Relaxed structures: V(110) on HfC(110) (rock salt structure)

The metal film is strained to fit the substrate, and the learned potential PET-MAD placed it. DFT then relaxed the substrate's upper half and the film's two nearest planes, with the rest of the film rigid.

The strained film alone (60 V atoms), relaxed in r2SCAN+rVV10:
60
Lattice="-6.5481 0 0 -3.2741 -13.8907 0 0 0 26.0621" pbc="T T F"
V -7.517 -13.828 14.188
V -5.102 -12.897 14.187
V -9.222 -11.983 14.183
V -6.783 -11.077 14.187
V -4.359 -10.158 14.188
V -8.503 -9.223 14.194
V -6.133 -8.294 14.194
V -3.768 -7.364 14.202
V -7.922 -6.426 14.194
V -5.515 -5.5 14.191
V -3.101 -4.583 14.196
V -7.232 -3.664 14.195
V -4.829 -2.73 14.185
V -2.44 -1.8 14.197
V -6.622 -0.873 14.193
V -9.556 -13.376 16.237
V -7.147 -12.453 16.242
V -4.732 -11.529 16.243
V -8.868 -10.604 16.24
V -6.463 -9.682 16.235
V -4.067 -8.755 16.231
V -8.223 -7.827 16.23
V -5.831 -6.899 16.23
V -3.436 -5.973 16.235
V -7.579 -5.047 16.238
V -5.172 -4.118 16.238
V -2.769 -3.192 16.237
V -6.922 -2.266 16.233
V -4.526 -1.337 16.229
V -2.133 -0.41 16.232
V -7.465 -13.843 18.364
V -5.064 -12.917 18.364
V -9.211 -11.991 18.364
V -6.81 -11.065 18.364
V -4.409 -10.139 18.364
V -8.556 -9.213 18.364
V -6.155 -8.287 18.364
V -3.755 -7.361 18.364
V -7.902 -6.435 18.364
V -5.501 -5.509 18.364
V -3.1 -4.583 18.364
V -7.247 -3.657 18.364
V -4.846 -2.731 18.364
V -2.445 -1.804 18.364
V -6.592 -0.878 18.364
V -9.539 -13.38 20.468
V -7.138 -12.454 20.468
V -4.737 -11.528 20.468
V -8.884 -10.602 20.468
V -6.483 -9.676 20.468
V -4.082 -8.75 20.468
V -8.229 -7.824 20.468
V -5.828 -6.898 20.468
V -3.427 -5.972 20.468
V -7.574 -5.046 20.468
V -5.173 -4.12 20.468
V -2.772 -3.194 20.468
V -6.92 -2.267 20.468
V -4.519 -1.341 20.468
V -2.118 -0.415 20.468

The substrate's slab alone (30 C and 30 Hf atoms), relaxed in r2SCAN+rVV10:
60
Lattice="-6.5481 0 0 -3.2741 -13.8907 0 0 0 26.0621" pbc="T T F"
C -6.548 -11.576 5.5
C -3.274 -11.576 5.5
C -6.548 -6.946 5.5
C -3.274 -6.946 5.5
C -6.548 -2.315 5.5
C -3.274 -2.315 5.5
Hf -6.548 -9.26 5.58
Hf -3.274 -9.26 5.58
Hf -6.548 -4.629 5.58
Hf -3.274 -4.629 5.58
Hf -3.274 0.001 5.58
Hf 0 0.001 5.58
C -8.186 -9.26 7.022
C -4.912 -9.26 7.022
C -4.912 -4.63 7.022
C -1.638 -4.63 7.022
C -4.912 0.001 7.022
C -1.637 0.001 7.022
Hf -8.185 -11.575 7.056
Hf -4.911 -11.575 7.056
Hf -4.911 -6.945 7.056
Hf -1.637 -6.945 7.056
Hf -4.911 -2.314 7.056
Hf -1.637 -2.314 7.056
C -6.548 -11.576 8.716
C -3.274 -11.576 8.716
Hf -6.548 -9.26 8.716
Hf -3.274 -9.26 8.716
C -6.548 -6.945 8.716
C -3.274 -6.945 8.716
Hf -6.548 -4.63 8.716
Hf -3.274 -4.63 8.716
C -6.548 -2.315 8.716
C -3.274 -2.315 8.716
Hf -3.274 0 8.716
Hf 0 0 8.716
Hf -8.186 -11.575 10.376
Hf -4.912 -11.575 10.376
C -8.185 -9.259 10.41
C -4.911 -9.259 10.41
Hf -4.912 -6.945 10.376
Hf -1.638 -6.945 10.376
C -4.911 -4.629 10.41
C -1.637 -4.629 10.41
Hf -4.912 -2.314 10.376
Hf -1.638 -2.314 10.376
C -4.911 0.001 10.41
C -1.637 0.001 10.41
C -6.548 -11.576 11.931
C -3.274 -11.576 11.931
Hf -6.548 -9.259 11.852
Hf -3.274 -9.259 11.852
C -6.548 -6.946 11.931
C -3.274 -6.946 11.931
Hf -6.548 -4.629 11.852
Hf -3.274 -4.629 11.852
C -6.548 -2.315 11.931
C -3.274 -2.315 11.931
Hf -3.274 0.001 11.852
Hf 0 0.001 11.852

The strained film alone (60 V atoms), relaxed in r2SCAN+rVV10:
60
Lattice="-6.5481 0 0 -3.2741 -13.8907 0 0 0 26.0621" pbc="T T F"
V -7.384 -13.743 14.225
V -4.984 -12.817 14.225
V -9.131 -11.891 14.225
V -6.73 -10.965 14.225
V -4.329 -10.039 14.225
V -8.476 -9.113 14.225
V -6.075 -8.187 14.225
V -3.674 -7.261 14.225
V -7.821 -6.335 14.225
V -5.42 -5.409 14.225
V -3.019 -4.483 14.225
V -7.166 -3.556 14.225
V -4.765 -2.63 14.225
V -2.364 -1.704 14.225
V -6.511 -0.778 14.225
V -9.459 -13.28 16.262
V -7.058 -12.354 16.262
V -4.657 -11.428 16.262
V -8.804 -10.502 16.262
V -6.403 -9.575 16.262
V -4.002 -8.649 16.262
V -8.149 -7.723 16.262
V -5.748 -6.797 16.262
V -3.347 -5.871 16.262
V -7.494 -4.945 16.262
V -5.093 -4.019 16.262
V -2.692 -3.093 16.262
V -6.839 -2.167 16.262
V -4.438 -1.241 16.262
V -2.037 -0.315 16.262
V -7.384 -13.743 18.382
V -4.983 -12.817 18.382
V -9.131 -11.891 18.382
V -6.73 -10.965 18.382
V -4.329 -10.039 18.382
V -8.476 -9.113 18.382
V -6.075 -8.187 18.382
V -3.674 -7.26 18.382
V -7.821 -6.334 18.382
V -5.42 -5.408 18.382
V -3.019 -4.482 18.382
V -7.166 -3.556 18.382
V -4.765 -2.63 18.382
V -2.364 -1.704 18.382
V -6.511 -0.778 18.382
V -9.458 -13.28 20.486
V -7.057 -12.354 20.486
V -4.656 -11.428 20.486
V -8.803 -10.502 20.486
V -6.402 -9.576 20.486
V -4.001 -8.65 20.486
V -8.148 -7.723 20.486
V -5.747 -6.797 20.486
V -3.347 -5.871 20.486
V -7.494 -4.945 20.486
V -5.093 -4.019 20.486
V -2.692 -3.093 20.486
V -6.839 -2.167 20.486
V -4.438 -1.241 20.486
V -2.037 -0.315 20.486
